Relaxed structures: P63/mmc Co(0001) on Pm-3m AuZn(110)

8 cells of Co(0001) on 3 of AuZn(110), with [1-100] along [1-10]; the film is strained by +4.0% and −4.5% in the plane and +0.3% along its normal. The learned potential PET-MAD placed the film on the substrate, for up to three pairs of terminations. DFT then relaxed up to 6 Å on each side of the interface, with the rest of the substrate held and the rest of the film rigid, and the same atoms of each slab alone.

The interface (Au18Co48Zn18), relaxed in r2SCAN+rVV10:
84
Lattice="0 4.4404 0 -9.4196 0 0 0 0 38.4" pbc="T T F"
Zn -7.852 4.438 7.573
Zn -4.712 4.438 7.573
Zn -1.573 4.438 7.573
Au -6.284 2.216 7.662
Au -3.144 2.216 7.662
Au -0.004 2.216 7.662
Zn -7.852 2.22 9.844
Zn -4.712 2.22 9.844
Zn -1.573 2.22 9.844
Au -6.28 4.438 9.879
Au -3.14 4.438 9.879
Au 0 4.438 9.879
Zn -7.85 0 12.062
Zn -4.71 0 12.062
Zn -1.57 0 12.062
Au -6.28 2.22 12.062
Au -3.14 2.22 12.062
Au 0 2.22 12.062
Au -6.28 0.032 14.213
Au -3.139 0.038 14.212
Au -0.002 0.038 14.212
Zn -7.851 2.249 14.293
Zn -4.708 2.249 14.294
Zn -1.571 2.252 14.299
Zn -7.854 4.198 16.392
Zn -4.707 4.199 16.394
Zn -1.572 4.181 16.398
Au -9.416 1.955 16.529
Au -6.281 1.996 16.522
Au -3.145 1.957 16.532
Au -9.417 4.123 18.56
Au -3.145 4.133 18.564
Au -6.282 4.25 18.553
Zn -1.569 1.873 18.724
Zn -7.845 1.984 18.747
Zn -4.72 1.995 18.744
Co -0.353 0.932 20.842
Co -6.255 2.966 20.841
Co -1.545 3.196 20.807
Co -7.428 0.764 20.862
Co -5.077 0.754 20.852
Co -2.736 0.924 20.85
Co -8.61 3.082 20.888
Co -3.897 3.069 20.89
Co -6.253 1.632 22.807
Co -8.601 1.667 22.815
Co -3.909 1.662 22.816
Co -1.544 1.726 22.789
Co -7.424 3.857 22.82
Co -5.085 3.855 22.818
Co -2.722 3.919 22.801
Co -0.368 3.924 22.799
Co -2.717 0.815 24.846
Co -0.371 0.815 24.846
Co -8.615 3.031 24.846
Co -3.893 3.03 24.846
Co -1.544 3.035 24.845
Co -7.434 0.803 24.853
Co -5.075 0.802 24.854
Co -6.254 3.017 24.854
Co -8.609 1.65 26.828
Co -6.254 1.65 26.828
Co -3.899 1.65 26.828
Co -1.544 1.65 26.828
Co -7.432 3.87 26.828
Co -5.077 3.87 26.828
Co -2.722 3.87 26.828
Co -0.367 3.87 26.828
Co -7.432 0.91 28.835
Co -5.077 0.91 28.835
Co -2.722 0.91 28.835
Co -0.367 0.91 28.835
Co -8.609 3.13 28.835
Co -6.254 3.13 28.835
Co -3.899 3.13 28.835
Co -1.544 3.13 28.835
Co -8.609 1.65 30.843
Co -6.254 1.65 30.843
Co -3.899 1.65 30.843
Co -1.544 1.65 30.843
Co -7.432 3.87 30.843
Co -5.077 3.87 30.843
Co -2.722 3.87 30.843
Co -0.367 3.87 30.843

The strained slab of P63/mmc Co(0001) alone (Co48), relaxed in r2SCAN+rVV10:
48
Lattice="0 4.4404 0 -9.4196 0 0 0 0 23.04" pbc="T T F"
Co -7.428 0.823 6.545
Co -5.073 0.823 6.545
Co -2.718 0.823 6.545
Co -0.363 0.823 6.545
Co -8.605 3.044 6.545
Co -6.25 3.044 6.545
Co -3.896 3.044 6.545
Co -1.541 3.044 6.545
Co -8.605 1.646 8.485
Co -6.25 1.646 8.485
Co -3.896 1.646 8.485
Co -1.541 1.646 8.485
Co -7.428 3.867 8.485
Co -5.073 3.867 8.485
Co -2.718 3.867 8.485
Co -0.363 3.867 8.485
Co -7.428 0.769 10.537
Co -5.073 0.769 10.537
Co -2.718 0.769 10.537
Co -0.363 0.769 10.537
Co -8.605 2.989 10.537
Co -6.25 2.989 10.537
Co -3.896 2.989 10.537
Co -1.541 2.989 10.537
Co -8.605 1.599 12.524
Co -6.25 1.599 12.524
Co -3.896 1.599 12.524
Co -1.541 1.599 12.524
Co -7.428 3.819 12.524
Co -5.073 3.819 12.524
Co -2.718 3.819 12.524
Co -0.363 3.819 12.524
Co -7.428 0.859 14.531
Co -5.073 0.859 14.531
Co -2.718 0.859 14.531
Co -0.363 0.859 14.531
Co -8.605 3.079 14.531
Co -6.25 3.079 14.531
Co -3.896 3.079 14.531
Co -1.541 3.079 14.531
Co -8.605 1.599 16.539
Co -6.25 1.599 16.539
Co -3.896 1.599 16.539
Co -1.541 1.599 16.539
Co -7.428 3.819 16.539
Co -5.073 3.819 16.539
Co -2.718 3.819 16.539
Co -0.363 3.819 16.539
